Relaxed structures: I4/mmm Ba2ZrO4(001) on Fm-3m PbS(100)

1 cell of Ba2ZrO4(001) on 1 of PbS(100), with [100] along [011]; the film is strained by +0.5% and +0.5% in the plane and −0.1% along its normal. The learned potential PET-MAD placed the film on the substrate, for up to three pairs of terminations. DFT then relaxed up to 6 Å on each side of the interface, with the rest of the substrate held and the rest of the film rigid, and the same atoms of each slab alone.

The interface (6 Ba, 12 O, 8 Pb, 8 S and 3 Zr atoms), relaxed in r2SCAN+rVV10:
37
Lattice="4.2033 0 0 0 4.2033 0 0 0 56" pbc="T T F"
Pb 2.106 2.104 7.426
S 0.006 0.008 7.473
S 2.107 2.099 10.204
Pb 0.003 4.201 10.248
S 0 0 13.357
Pb 2.102 2.102 13.357
Pb 0 0 16.329
S 2.102 2.102 16.329
S 0 0 19.301
Pb 2.102 2.102 19.301
Pb 0 0 22.273
S 2.102 2.102 22.273
Pb 2.102 2.101 25.234
S 0.002 4.202 25.308
S 2.108 2.1 28.13
Pb 4.198 0 28.302
O 4.194 4.202 30.994
Ba 2.091 2.104 31.164
O 2.092 0 33.108
Zr 4.194 0.001 33.097
O 4.193 2.102 33.108
Ba 2.091 2.103 35.078
O 4.194 0 35.213
O 2.093 2.101 37.683
Ba 4.194 4.203 37.822
O 2.092 0.002 39.799
Zr 2.093 2.102 39.8
O 4.195 2.099 39.801
Ba 4.194 4.203 41.778
O 2.093 2.101 41.917
O 4.188 0.008 44.368
Ba 2.09 2.102 44.515
Zr 4.193 0.003 46.514
O 4.189 2.104 46.509
O 2.088 4.2 46.509
Ba 2.098 2.104 48.447
O 4.181 0.004 48.573

The strained slab of I4/mmm Ba2ZrO4(001) alone (6 Ba, 12 O and 3 Zr atoms), relaxed in r2SCAN+rVV10:
21
Lattice="4.2033 0 0 0 4.2033 0 0 0 30.72" pbc="T T F"
O 4.16 0.003 6.581
Ba 2.132 2.101 6.705
Zr 4.203 0 8.64
O 4.197 2.102 8.643
O 2.093 4.203 8.644
Ba 2.096 2.1 10.644
O 4.188 0.003 10.778
O 2.094 2.1 13.243
Ba 4.196 4.201 13.381
O 2.094 0 15.359
Zr 2.094 2.101 15.36
O 4.196 2.097 15.36
Ba 4.196 4.201 17.338
O 2.094 2.1 17.477
O 4.189 0.007 19.928
Ba 2.092 2.101 20.074
Zr 4.194 0.001 22.074
O 4.19 2.103 22.069
O 2.09 4.199 22.069
Ba 2.099 2.103 24.006
O 4.182 0.002 24.133
